Relaxed structures from a DFT study of these cases:
- interstitial H in Ti2AlC (P63/mmc)
- a neutral Al vacancy in Ti2AlC (P63/mmc)
- H trapped at a vacancy of Al in Ti2AlC (P63/mmc)
- a neutral C vacancy in Ti2AlC (P63/mmc)
- H trapped at a vacancy of C in Ti2AlC (P63/mmc)
- a neutral Ti vacancy in Ti2AlC (P63/mmc); reconstructed, with one Al atom moved from its own site to a site of Ti
- H trapped at a vacancy of Ti in Ti2AlC (P63/mmc)
- H migration by the interstitial mechanism in Ti2AlC (P63/mmc)

They can include metastable forms, forms that only their symmetry keeps from distorting, and reference structures, such as a clean host or a free molecule. Many lattices were held, and may come from another functional. Learned potentials proposed many of the starting structures, and made any amorphous part.

A supercell (32 Al, 32 C, 1 H and 64 Ti atoms), relaxed in r2SCAN:
129
Lattice="6.1131 -10.5883 0 -6.1131 -10.5883 0 0 0 -13.7095" pbc="T T T"
C 0 -15.877 -13.7
C -1.529 -13.236 -13.707
C 1.528 -13.236 -13.707
C -3.051 -10.592 -13.699
C 0 -10.589 -13.707
C 3.05 -10.592 -13.699
C -4.582 -7.94 -13.698
C 4.581 -7.94 -13.698
C -0.001 -0.004 -13.698
Ti -1.53 -16.764 -12.556
Ti 1.529 -16.764 -12.556
Ti -3.058 -14.119 -12.558
Ti 0 -14.117 -12.555
Ti 3.058 -14.119 -12.558
Ti -4.584 -11.474 -12.556
Ti -1.527 -11.473 -12.555
Ti 1.526 -11.473 -12.555
Ti 4.583 -11.473 -12.556
Ti -3.055 -8.825 -12.556
Ti 0 -8.823 -12.558
Ti 3.055 -8.825 -12.556
Ti -1.528 -6.177 -12.559
Ti 1.527 -6.177 -12.559
Ti 0 -3.531 -12.559
Ti -0.001 -19.414 -12.545
Al -0.001 -17.643 -10.28
Al -1.532 -14.997 -10.281
Al 1.531 -14.997 -10.281
Al -3.057 -12.355 -10.281
Al 0 -12.352 -10.28
Al 3.056 -12.355 -10.281
Al -4.583 -9.707 -10.28
Al -1.526 -9.704 -10.281
Al 1.525 -9.704 -10.281
Al 4.582 -9.707 -10.28
Al -3.054 -7.056 -10.282
Al -0.001 -7.056 -10.282
Al 3.053 -7.056 -10.282
Al -1.527 -4.411 -10.282
Al 1.526 -4.411 -10.282
Al 0 -1.767 -10.282
Ti 0 -19.413 -8.009
Ti -1.531 -16.765 -8.008
Ti 1.53 -16.765 -8.008
Ti -3.058 -14.119 -8.005
Ti 0 -14.117 -8.007
Ti 3.057 -14.119 -8.005
Ti -4.585 -11.474 -8.008
Ti -1.528 -11.472 -8.007
Ti 1.527 -11.472 -8.007
Ti 4.585 -11.474 -8.008
Ti -3.055 -8.823 -8.008
Ti 0 -8.824 -8.005
Ti 3.054 -8.823 -8.008
Ti -1.528 -6.177 -8.005
Ti 1.527 -6.177 -8.005
Ti 0 -3.531 -8.005
C 0 -15.88 -6.861
C -1.528 -13.236 -6.856
C 1.528 -13.236 -6.856
C -3.054 -10.59 -6.861
C 0 -10.589 -6.856
C 3.054 -10.59 -6.861
C -4.585 -7.942 -6.859
C -1.528 -7.942 -6.855
C 1.528 -7.941 -6.855
C 4.584 -7.942 -6.859
C -3.057 -5.295 -6.855
C 0 -5.295 -6.853
C 3.056 -5.295 -6.855
C -1.529 -2.648 -6.855
C 1.528 -2.648 -6.855
C 0 -0.001 -6.859
Ti 0 -17.637 -5.713
Ti -1.528 -15 -5.705
Ti 1.527 -15 -5.705
Ti -3.056 -12.353 -5.705
Ti 0 -12.353 -5.703
Ti 3.055 -12.353 -5.705
Ti -4.576 -9.712 -5.712
Ti -1.528 -9.707 -5.705
Ti 1.528 -9.707 -5.705
Ti 4.575 -9.712 -5.712
Ti -3.057 -7.059 -5.705
Ti 0 -7.059 -5.703
Ti 3.056 -7.059 -5.705
Ti -1.529 -4.412 -5.703
Ti 1.528 -4.412 -5.703
Ti 0 -1.765 -5.705
Al 0 -19.415 -3.575
Al -1.531 -16.758 -3.429
Al 1.53 -16.758 -3.429
Al -3.055 -14.121 -3.427
Al 0 -14.117 -3.427
Al 3.054 -14.121 -3.427
Al -4.578 -11.479 -3.43
Al -1.525 -11.472 -3.427
Al 1.524 -11.472 -3.427
Al 4.577 -11.48 -3.43
Al -3.047 -8.83 -3.429
Al 0 -8.829 -3.426
Al 3.046 -8.83 -3.429
Al -1.529 -6.181 -3.427
Al 1.528 -6.181 -3.427
Al -0.001 -3.533 -3.427
H 0 -19.414 -1.871
Ti -3.057 -7.059 -1.152
Ti 0 -7.059 -1.152
Ti 3.056 -7.059 -1.152
Ti -1.529 -4.412 -1.152
Ti 1.528 -4.412 -1.152
Ti -0.001 -1.765 -1.151
Ti 0 -17.635 -1.139
Ti -1.527 -15 -1.148
Ti 1.526 -15 -1.148
Ti -3.056 -12.353 -1.148
Ti -0.001 -12.354 -1.149
Ti 3.055 -12.353 -1.148
Ti -4.574 -9.713 -1.14
Ti -1.529 -9.708 -1.148
Ti 1.528 -9.708 -1.148
Ti 4.573 -9.713 -1.141
C -1.528 -7.942 0
C 1.528 -7.942 0
C -3.057 -5.295 -0.001
C 0 -5.295 -0.001
C 3.056 -5.295 -0.001
C -1.528 -2.648 0
C 1.528 -2.648 0

A supercell (32 Al, 32 C, 1 H and 64 Ti atoms), relaxed in r2SCAN:
129
Lattice="6.1131 -10.5883 0 -6.1131 -10.5883 0 0 0 -13.7095" pbc="T T T"
C 0 -15.88 -13.701
C -1.526 -13.236 -13.701
C 1.527 -13.236 -13.701
Ti 0 -19.413 -12.564
Ti -1.531 -16.766 -12.558
Ti 1.531 -16.766 -12.558
Ti -3.059 -14.12 -12.558
Ti 0 -14.118 -12.551
Ti 3.059 -14.12 -12.558
Ti -4.586 -11.47 -12.564
Ti -1.528 -11.468 -12.558
Ti 1.528 -11.468 -12.558
Ti 4.586 -11.47 -12.564
Ti -3.057 -8.824 -12.564
Ti 0 -8.822 -12.562
Ti 3.058 -8.824 -12.564
Ti -1.528 -6.177 -12.562
Ti 1.528 -6.177 -12.562
Ti 0 -3.529 -12.564
Al 0 -17.64 -10.286
Al -1.533 -15.001 -10.282
Al 1.534 -15.001 -10.282
Al -3.052 -12.355 -10.286
Al 3.052 -12.355 -10.286
Al 0 -12.346 -10.282
Al -4.576 -9.699 -10.289
Al -1.53 -9.7 -10.283
Al 1.53 -9.7 -10.283
Al 4.577 -9.699 -10.288
Al -3.054 -7.059 -10.282
Al 0 -7.056 -10.282
Al 3.054 -7.059 -10.283
Al -1.524 -4.411 -10.282
Al 1.524 -4.411 -10.282
Al 0 -1.773 -10.289
Ti 0 -19.402 -8.012
Ti -1.531 -16.765 -8.006
Ti 1.531 -16.765 -8.006
Ti -3.058 -14.12 -8.006
Ti 0 -14.117 -8.011
Ti 3.058 -14.12 -8.006
Ti -4.577 -11.476 -8.014
Ti -1.527 -11.469 -8.007
Ti 1.528 -11.469 -8.007
Ti 4.577 -11.476 -8.013
Ti -3.059 -8.825 -8
Ti 0 -8.823 -8.004
Ti 3.059 -8.825 -8
Ti -1.528 -6.176 -8.004
Ti 1.528 -6.176 -8.004
Ti 0 -3.527 -8
C 0 -15.883 -6.859
C -1.529 -13.235 -6.859
C 1.529 -13.235 -6.859
C -3.058 -10.588 -6.853
C 0 -10.586 -6.855
C 3.058 -10.588 -6.853
C -4.586 -7.943 -6.852
C -1.53 -7.942 -6.852
C 1.53 -7.942 -6.852
C 4.586 -7.943 -6.852
C -3.054 -5.295 -6.854
C 0 -5.292 -6.852
C 3.055 -5.295 -6.854
C -1.527 -2.645 -6.852
C 1.527 -2.645 -6.852
C 0 0 -6.94
Ti 0 -17.641 -5.706
Ti -1.527 -14.999 -5.707
Ti 1.527 -14.999 -5.707
Ti -3.052 -12.355 -5.706
Ti 0 -12.353 -5.707
Ti 3.052 -12.355 -5.706
Ti -4.611 -9.722 -5.697
Ti -1.529 -9.708 -5.702
Ti 1.529 -9.708 -5.702
Ti 4.611 -9.721 -5.697
Ti -3.059 -7.058 -5.702
Ti 0 -7.058 -5.704
Ti 3.059 -7.058 -5.702
Ti -1.53 -4.409 -5.702
Ti 1.53 -4.409 -5.702
Ti 0.001 -1.733 -5.697
H 6.112 -10.584 -4.615
Al 0 -19.333 -3.407
Al -1.53 -16.753 -3.426
Al 1.53 -16.753 -3.426
Al -3.046 -14.127 -3.426
Al 0 -14.118 -3.426
Al 3.046 -14.127 -3.426
Al -4.512 -11.513 -3.407
Al -1.516 -11.476 -3.427
Al 1.516 -11.476 -3.427
Al 4.513 -11.513 -3.408
Al -3.064 -8.833 -3.432
Al 0 -8.824 -3.43
Al 3.064 -8.833 -3.432
Al -1.524 -6.179 -3.43
Al 1.525 -6.179 -3.43
Al 0 -3.519 -3.431
Ti -4.586 -9.706 -1.161
Ti -1.529 -9.707 -1.155
Ti 1.529 -9.707 -1.155
Ti 4.586 -9.706 -1.162
Ti -3.058 -7.058 -1.155
Ti 0 -7.058 -1.155
Ti 3.058 -7.058 -1.155
Ti -1.528 -4.41 -1.155
Ti 1.529 -4.41 -1.155
Ti 0 -1.763 -1.162
Ti 0 -17.635 -1.145
Ti -1.525 -14.998 -1.147
Ti 1.525 -14.998 -1.147
Ti -3.046 -12.359 -1.145
Ti 0 -12.355 -1.147
Ti 3.046 -12.359 -1.145
C -3.057 -10.588 -0.003
C 0 -10.587 -0.001
C 3.057 -10.588 -0.003
C -4.585 -7.941 -0.003
C -1.529 -7.941 -0.004
C 1.529 -7.941 -0.004
C 4.585 -7.941 -0.003
C -3.056 -5.294 -0.002
C 0 -5.294 -0.003
C 3.056 -5.294 -0.002
C -1.528 -2.646 -0.003
C 1.528 -2.646 -0.003
C 0 0 -0.008

A supercell (32 Al, 32 C, 1 H and 64 Ti atoms), relaxed in r2SCAN:
129
Lattice="6.1131 -10.5883 0 -6.1131 -10.5883 0 0 0 -13.7095" pbc="T T T"
C 0.002 -15.882 -13.704
C 3.055 -15.882 -13.704
C -1.527 -13.235 -13.704
C 1.529 -13.236 -13.707
C 4.584 -13.235 -13.704
C 0 -10.59 -13.703
C 3.057 -10.59 -13.703
C -1.528 -7.941 -13.708
C 4.585 -7.941 -13.708
Ti 0.007 -19.417 -12.574
Ti -1.528 -16.766 -12.557
Ti 1.529 -16.773 -12.562
Ti -3.058 -14.118 -12.557
Ti 0.001 -14.117 -12.555
Ti 3.055 -14.117 -12.555
Ti -4.585 -11.463 -12.575
Ti -1.535 -11.468 -12.561
Ti 1.529 -11.473 -12.554
Ti 4.592 -11.468 -12.561
Ti -3.064 -8.828 -12.574
Ti 0 -8.823 -12.557
Ti 3.057 -8.823 -12.557
Ti -1.528 -6.178 -12.557
Ti 1.529 -6.177 -12.56
Ti 0.001 -3.529 -12.557
Al 0.001 -17.657 -10.282
Al -1.529 -14.998 -10.282
Al 1.528 -15.006 -10.282
Al -3.066 -12.344 -10.282
Al -0.007 -12.348 -10.282
Al 3.064 -12.348 -10.282
Al -4.585 -9.705 -10.282
Al -1.539 -9.7 -10.282
Al 1.528 -9.703 -10.282
Al 4.596 -9.7 -10.282
Al -3.058 -7.068 -10.282
Al 0.003 -7.056 -10.282
Al 3.054 -7.056 -10.282
Al -1.527 -4.409 -10.282
Al 1.528 -4.413 -10.282
Al 0.01 -1.756 -10.282
Ti 0.007 -19.417 -7.99
Ti -1.528 -16.766 -8.007
Ti 1.528 -16.773 -8.002
Ti -3.058 -14.118 -8.007
Ti 0.001 -14.117 -8.009
Ti 3.055 -14.117 -8.009
Ti -4.585 -11.463 -7.989
Ti -1.535 -11.468 -8.003
Ti 1.528 -11.473 -8.01
Ti 4.591 -11.468 -8.003
Ti -3.064 -8.828 -7.99
Ti -0.001 -8.823 -8.007
Ti 3.057 -8.823 -8.007
Ti -1.528 -6.178 -8.007
Ti 1.528 -6.177 -8.004
Ti 0.001 -3.529 -8.007
C 0.001 -15.882 -6.86
C 3.055 -15.881 -6.86
C -1.527 -13.235 -6.86
C 1.528 -13.236 -6.857
C 4.584 -13.235 -6.86
C 0 -10.59 -6.861
C 3.056 -10.59 -6.861
C -1.528 -7.941 -6.856
C 1.528 -7.941 -6.855
C 4.585 -7.941 -6.856
C 0 -5.294 -6.855
C 3.056 -5.294 -6.855
C 1.528 -2.647 -6.855
C -6.105 -10.584 -6.832
C -3.064 -10.584 -6.832
C -4.585 -7.95 -6.831
Ti -0.004 -17.64 -5.703
Ti -1.525 -14.998 -5.712
Ti 1.528 -15 -5.706
Ti -3.052 -12.36 -5.702
Ti 0 -12.352 -5.706
Ti 3.057 -12.352 -5.706
Ti -1.52 -9.706 -5.703
Ti 1.528 -9.71 -5.711
Ti 4.577 -9.706 -5.703
Ti -3.053 -7.052 -5.703
Ti -0.001 -7.059 -5.701
Ti 3.058 -7.06 -5.701
Ti -1.531 -4.41 -5.712
Ti 1.528 -4.41 -5.701
Ti -0.004 -1.771 -5.702
Ti -4.585 -9.706 -5.63
Al -0.193 -19.308 -3.427
Al 1.528 -16.773 -3.427
Al -1.543 -16.722 -3.427
Al -3.025 -14.156 -3.427
Al 0.006 -14.119 -3.427
Al 3.051 -14.119 -3.427
Al -4.585 -11.688 -3.427
Al -1.532 -11.464 -3.427
Al 1.528 -11.474 -3.427
Al 4.589 -11.464 -3.427
H -4.585 -9.698 -3.429
Al 0.046 -8.838 -3.427
Al 3.011 -8.838 -3.427
Al -2.863 -8.72 -3.427
Al 1.528 -6.181 -3.427
Al -1.514 -6.134 -3.427
Al -0.031 -3.568 -3.427
Ti -0.004 -17.64 -1.152
Ti -3.052 -12.36 -1.152
Ti -4.585 -9.706 -1.226
Ti -1.52 -9.706 -1.152
Ti 4.577 -9.706 -1.152
Ti -3.053 -7.052 -1.152
Ti -0.001 -7.059 -1.154
Ti 3.058 -7.06 -1.154
Ti 1.529 -4.41 -1.154
Ti -0.004 -1.771 -1.152
Ti -1.525 -14.998 -1.143
Ti 1.529 -15 -1.149
Ti 0 -12.352 -1.149
Ti 3.057 -12.352 -1.149
Ti 1.528 -9.71 -1.143
Ti -1.531 -4.41 -1.143
C -6.105 -10.584 -0.023
C -3.064 -10.584 -0.023
C -4.585 -7.95 -0.023
C 1.528 -7.941 0.001
C 0.001 -5.295 0.001
C 3.056 -5.294 0.001
C 1.528 -2.647 0.001

A supercell (31 Al, 32 C, 1 H and 64 Ti atoms), relaxed in r2SCAN:
128
Lattice="6.1131 -10.5883 0 -6.1131 -10.5883 0 0 0 -13.7095" pbc="T T T"
C 0 -15.883 -13.705
C 0 -10.588 -13.705
C -4.585 -7.942 -13.706
C -1.529 -7.94 -13.708
C 1.528 -7.94 -13.708
C 4.584 -7.942 -13.706
Ti -0.001 -19.415 -12.556
Ti -1.531 -16.765 -12.556
Ti 1.53 -16.765 -12.556
Ti -3.062 -14.121 -12.565
Ti 0 -14.118 -12.556
Ti 3.061 -14.121 -12.565
Ti -4.589 -11.474 -12.565
Ti -1.53 -11.472 -12.557
Ti 1.529 -11.472 -12.557
Ti 4.589 -11.474 -12.565
Ti -3.057 -8.825 -12.556
Ti 0 -8.823 -12.556
Ti 3.056 -8.825 -12.556
Ti -1.528 -6.171 -12.565
Ti 1.527 -6.171 -12.565
Ti 0 -3.531 -12.545
Al 0 -17.647 -10.284
Al -1.536 -14.995 -10.282
Al 1.535 -14.995 -10.282
Al -3.061 -12.355 -10.282
Al -0.001 -12.351 -10.283
Al 3.061 -12.355 -10.282
Al -4.585 -9.714 -10.282
Al -1.527 -9.706 -10.283
Al 1.527 -9.706 -10.283
Al 4.584 -9.714 -10.282
Al -3.05 -7.054 -10.283
Al 0 -7.053 -10.282
Al 3.049 -7.054 -10.283
Al -1.525 -4.409 -10.274
Al 1.525 -4.409 -10.274
Al 0 -1.767 -10.274
Ti 0 -19.417 -8.011
Ti -1.532 -16.763 -8.011
Ti 1.531 -16.763 -8.011
Ti -3.06 -14.113 -7.999
Ti 0 -14.116 -8.01
Ti 3.059 -14.113 -7.999
Ti -4.582 -11.477 -7.999
Ti -1.531 -11.473 -8.005
Ti 1.531 -11.473 -8.005
Ti 4.581 -11.477 -7.999
Ti -3.055 -8.826 -8.01
Ti 0 -8.821 -8.006
Ti 3.054 -8.826 -8.01
Ti -1.522 -6.177 -7.999
Ti 1.521 -6.177 -7.999
Ti 0 -3.53 -7.974
C 1.527 -18.529 -6.865
C 0 -15.884 -6.865
C -1.527 -13.236 -6.854
C 1.527 -13.236 -6.854
C -3.056 -10.588 -6.854
C 0 -10.588 -6.858
C 3.055 -10.588 -6.854
C -1.529 -7.943 -6.855
C 1.528 -7.943 -6.855
C 4.585 -7.941 -6.865
C -3.057 -5.295 -6.851
C 3.057 -5.295 -6.851
C 0 0.001 -6.853
C 0 -5.291 -6.819
C -1.525 -2.649 -6.819
C 1.525 -2.649 -6.819
Ti 0 -17.648 -5.714
Ti -1.518 -15.001 -5.709
Ti 1.517 -15.001 -5.709
Ti -3.054 -12.351 -5.693
Ti 3.053 -12.351 -5.693
Ti 0 -12.349 -5.707
Ti -4.579 -9.697 -5.706
Ti -1.526 -9.707 -5.706
Ti 1.525 -9.707 -5.706
Ti 4.578 -9.697 -5.706
Ti -3.062 -7.07 -5.707
Ti 0 -7.064 -5.692
Ti 3.061 -7.07 -5.707
Ti -1.568 -4.435 -5.702
Ti 1.567 -4.435 -5.702
Ti 0 -1.718 -5.702
Al -0.001 -19.4 -3.431
Al -1.516 -16.778 -3.431
Al 1.515 -16.778 -3.431
Al -3.017 -14.128 -3.428
Al 0 -14.116 -3.427
Al 3.017 -14.128 -3.428
Al -1.517 -11.462 -3.425
Al 1.517 -11.462 -3.425
Al -4.575 -11.439 -3.429
Al 4.574 -11.439 -3.428
Al -3.053 -8.829 -3.427
Al -0.001 -8.838 -3.426
Al 3.052 -8.829 -3.427
Al -1.554 -6.21 -3.429
Al 1.553 -6.21 -3.429
H -0.001 -3.532 -2.06
Ti -3.051 -12.349 -1.155
Ti 3.05 -12.349 -1.155
Ti -4.585 -9.705 -1.151
Ti 4.585 -9.705 -1.151
Ti -3.058 -7.061 -1.15
Ti 0 -7.067 -1.155
Ti 3.057 -7.061 -1.15
Ti -1.504 -4.398 -1.167
Ti 1.504 -4.398 -1.167
Ti 0 -1.792 -1.167
Ti 0 -17.648 -1.144
Ti -1.527 -15.002 -1.148
Ti 1.526 -15.002 -1.148
Ti 0 -12.351 -1.147
Ti -1.527 -9.706 -1.147
Ti 1.526 -9.706 -1.147
C -1.529 -13.237 0.001
C 1.529 -13.237 0.001
C -3.058 -10.589 0.001
C 3.057 -10.589 0.001
C -3.054 -5.293 -0.007
C 0 -5.295 -0.004
C 3.052 -5.293 -0.007
C -1.529 -2.647 -0.003
C 1.528 -2.647 -0.003
C 0 -0.005 -0.006

A supercell (32 Al, 31 C, 1 H and 64 Ti atoms), relaxed in r2SCAN:
128
Lattice="6.1131 -10.5883 0 -6.1131 -10.5883 0 0 0 -13.7095" pbc="T T T"
C -1.525 -7.94 -13.706
C 1.527 -7.94 -13.706
C 0.001 -5.294 -13.707
Ti -1.523 -16.779 -12.562
Ti 1.525 -16.779 -12.562
Ti -3.063 -14.107 -12.561
Ti 0.001 -14.119 -12.563
Ti 3.065 -14.107 -12.561
Ti -1.538 -11.468 -12.561
Ti 1.54 -11.468 -12.561
Ti -3.066 -8.832 -12.558
Ti 0.001 -8.83 -12.56
Ti 3.068 -8.832 -12.558
Ti -1.532 -6.174 -12.561
Ti 1.535 -6.174 -12.561
Ti 0.001 -3.513 -12.559
Ti 0.001 -19.366 -12.514
Ti -4.533 -11.496 -12.514
Ti 4.534 -11.496 -12.514
Al 0.001 -17.653 -10.28
Al -1.533 -15.002 -10.285
Al 1.535 -15.002 -10.285
Al -3.059 -12.349 -10.278
Al 0.001 -12.345 -10.285
Al 3.06 -12.35 -10.278
Al -4.584 -9.708 -10.278
Al -1.53 -9.704 -10.284
Al 1.533 -9.705 -10.284
Al 4.587 -9.708 -10.278
Al -3.056 -7.061 -10.284
Al 0.001 -7.06 -10.283
Al 3.059 -7.061 -10.284
Al -1.524 -4.405 -10.284
Al 1.526 -4.405 -10.284
Al 0.001 -1.757 -10.278
Ti 0.001 -19.413 -8.008
Ti -1.528 -16.765 -8.006
Ti 1.53 -16.765 -8.006
Ti -3.055 -14.119 -8.006
Ti 0.001 -14.118 -8.009
Ti 3.058 -14.119 -8.006
Ti -4.584 -11.471 -8.008
Ti -1.527 -11.471 -8.007
Ti 1.529 -11.471 -8.006
Ti 4.586 -11.471 -8.008
Ti -3.055 -8.824 -8.004
Ti 0.001 -8.823 -8.005
Ti 3.058 -8.824 -8.004
Ti -1.527 -6.177 -8.005
Ti 1.529 -6.177 -8.005
Ti 0.001 -3.53 -8.004
C 0.001 -15.882 -6.856
C -4.584 -13.235 -6.855
C -1.527 -13.236 -6.856
C 1.529 -13.236 -6.856
C -3.055 -10.588 -6.855
C 0.001 -10.588 -6.855
C 3.058 -10.588 -6.855
C -4.584 -7.942 -6.855
C -1.527 -7.941 -6.853
C 1.529 -7.941 -6.853
C 4.586 -7.942 -6.855
C -3.055 -5.294 -6.855
C 0.001 -5.295 -6.853
C 3.058 -5.294 -6.855
C -1.527 -2.647 -6.855
C 0.001 0 -6.855
Ti 0.001 -17.647 -5.706
Ti -1.527 -15 -5.704
Ti 1.529 -15 -5.704
Ti -3.055 -12.352 -5.706
Ti 0.001 -12.353 -5.704
Ti 3.058 -12.352 -5.706
Ti -4.584 -9.706 -5.702
Ti -1.526 -9.706 -5.703
Ti 1.529 -9.706 -5.703
Ti 4.586 -9.706 -5.702
Ti -3.056 -7.058 -5.704
Ti 0.001 -7.059 -5.701
Ti 3.058 -7.058 -5.704
Ti -1.528 -4.412 -5.703
Ti 1.53 -4.412 -5.703
Ti 0.001 -1.764 -5.702
Al 0.001 -19.42 -3.432
Al -1.524 -16.771 -3.426
Al 1.526 -16.771 -3.426
Al -3.056 -14.115 -3.426
Al 0.001 -14.117 -3.427
Al 3.059 -14.115 -3.426
Al -4.584 -11.469 -3.432
Al -1.53 -11.472 -3.426
Al 1.533 -11.472 -3.426
Al 4.587 -11.469 -3.432
Al -3.058 -8.827 -3.432
Al 0.001 -8.831 -3.425
Al 3.061 -8.827 -3.432
Al -1.533 -6.174 -3.425
Al 1.535 -6.174 -3.425
Al 0.001 -3.524 -3.43
Ti 0.001 -17.664 -1.151
Ti -3.066 -12.345 -1.152
Ti 0.001 -12.347 -1.15
Ti 3.069 -12.345 -1.152
Ti -4.532 -9.681 -1.197
Ti 4.535 -9.682 -1.196
Ti 0.001 -1.81 -1.195
Ti -1.533 -15.002 -1.149
Ti 1.535 -15.003 -1.149
Ti -1.538 -9.708 -1.149
Ti 1.541 -9.708 -1.149
Ti -3.063 -7.07 -1.149
Ti 0.001 -7.058 -1.147
Ti 3.065 -7.07 -1.149
Ti -1.523 -4.398 -1.148
Ti 1.525 -4.398 -1.148
C 0.001 -15.882 -0.003
C -4.591 -13.221 -0.001
C -1.525 -13.237 -0.003
C 1.527 -13.237 -0.003
C -3.067 -10.588 -0.001
C 0.001 -10.588 0
C 3.069 -10.589 0
H 6.106 -10.594 -0.003
C -4.591 -7.956 0
C 4.593 -7.956 0
C -3.055 -5.294 0
C 3.058 -5.294 0
C -1.52 -2.633 0

A supercell (32 Al, 31 C, 1 H and 64 Ti atoms), relaxed in r2SCAN:
128
Lattice="6.1131 -10.5883 0 -6.1131 -10.5883 0 0 0 -13.7095" pbc="T T T"
Ti -1.526 -16.776 -12.56
Ti 1.528 -16.776 -12.56
Ti -3.063 -14.111 -12.56
Ti 0.001 -14.118 -12.562
Ti 3.065 -14.111 -12.56
Ti -1.536 -11.467 -12.561
Ti 1.538 -11.467 -12.561
Ti -3.062 -8.828 -12.562
Ti 0.001 -8.828 -12.563
Ti 3.063 -8.828 -12.562
Ti -1.531 -6.175 -12.564
Ti 1.533 -6.175 -12.564
Ti 0.001 -3.521 -12.564
Ti 0.001 -19.407 -12.514
Ti -4.576 -11.474 -12.515
Ti 4.579 -11.474 -12.516
H 0.002 -0.003 -11.85
Al 0.001 -17.657 -10.287
Al -1.532 -15.001 -10.286
Al 1.533 -15.001 -10.286
Al -3.062 -12.348 -10.287
Al 0.001 -12.346 -10.287
Al 3.063 -12.348 -10.287
Al -4.502 -9.658 -10.252
Al -1.521 -9.697 -10.282
Al 1.522 -9.697 -10.282
Al 4.503 -9.657 -10.252
Al -3.047 -7.056 -10.281
Al 0.001 -7.06 -10.281
Al 3.048 -7.056 -10.281
Al -1.526 -4.418 -10.281
Al 1.527 -4.418 -10.281
Al 0.001 -1.857 -10.251
Ti 0 -19.414 -8.017
Ti -1.529 -16.768 -8.009
Ti 1.529 -16.768 -8.009
Ti -3.059 -14.118 -8.009
Ti 0 -14.118 -8.012
Ti 3.06 -14.118 -8.009
Ti -4.586 -11.471 -8.016
Ti -1.53 -11.469 -8.009
Ti 1.53 -11.469 -8.009
Ti 4.586 -11.471 -8.016
Ti -3.048 -8.819 -7.994
Ti 0 -8.82 -8
Ti 3.048 -8.819 -7.994
Ti -1.524 -6.179 -8
Ti 1.525 -6.179 -8
Ti 0 -3.54 -7.994
C 0 -15.883 -6.859
C -1.528 -13.236 -6.86
C 1.529 -13.236 -6.86
C -3.057 -10.588 -6.855
C 0 -10.589 -6.856
C 3.058 -10.588 -6.855
C -4.585 -7.942 -6.854
C 4.586 -7.942 -6.854
C -3.057 -5.294 -6.856
C 3.058 -5.294 -6.856
C -1.528 -2.646 -6.854
C 1.528 -2.646 -6.854
C 0 0 -6.864
C -1.525 -7.94 -6.843
C 1.526 -7.94 -6.843
C 0 -5.298 -6.843
Ti 0 -17.648 -5.709
Ti -1.527 -14.999 -5.708
Ti 1.528 -14.999 -5.708
Ti -3.057 -12.352 -5.709
Ti 0 -12.354 -5.708
Ti 3.058 -12.352 -5.709
Ti -4.587 -9.707 -5.706
Ti -1.527 -9.709 -5.701
Ti 1.527 -9.709 -5.701
Ti 4.587 -9.707 -5.706
Ti -3.059 -7.056 -5.701
Ti 0 -7.059 -5.692
Ti 3.059 -7.056 -5.701
Ti -1.532 -4.411 -5.701
Ti 1.532 -4.411 -5.701
Ti 0 -1.762 -5.706
Al 0 -19.417 -3.432
Al -1.522 -16.769 -3.425
Al 1.523 -16.769 -3.425
Al -3.055 -14.115 -3.426
Al 0.001 -14.118 -3.428
Al 3.056 -14.115 -3.426
Al -4.586 -11.47 -3.432
Al -1.531 -11.476 -3.426
Al 1.532 -11.475 -3.426
Al 4.587 -11.47 -3.432
Al -3.058 -8.827 -3.432
Al 0.001 -8.834 -3.424
Al 3.059 -8.827 -3.432
Al -1.534 -6.175 -3.424
Al 1.535 -6.175 -3.424
Al 0.001 -3.529 -3.432
Ti -4.549 -9.688 -1.191
Ti -1.538 -9.709 -1.15
Ti 1.54 -9.709 -1.15
Ti 4.55 -9.688 -1.191
Ti -3.063 -7.068 -1.15
Ti 0.001 -7.059 -1.152
Ti 3.065 -7.068 -1.15
Ti 0.001 -1.804 -1.192
Ti 0.001 -17.664 -1.149
Ti -1.53 -15.002 -1.149
Ti 1.531 -15.002 -1.149
Ti 0.001 -12.351 -1.15
Ti -3.068 -12.346 -1.15
Ti 3.07 -12.346 -1.15
Ti -1.525 -4.401 -1.149
Ti 1.527 -4.401 -1.149
C -1.516 -18.548 0.001
C -3.054 -15.882 -0.001
C 0.001 -15.886 -0.001
C -4.592 -13.216 0
C -1.53 -13.235 -0.001
C 1.531 -13.235 -0.001
C 4.594 -13.217 0
C -3.076 -10.591 0.001
C 0.001 -10.59 0
C 3.078 -10.591 0.001
C -4.596 -7.959 0.001
C -1.526 -7.941 -0.002
C 1.527 -7.941 -0.002
C -3.057 -5.294 -0.001
C 0.001 -5.296 -0.002
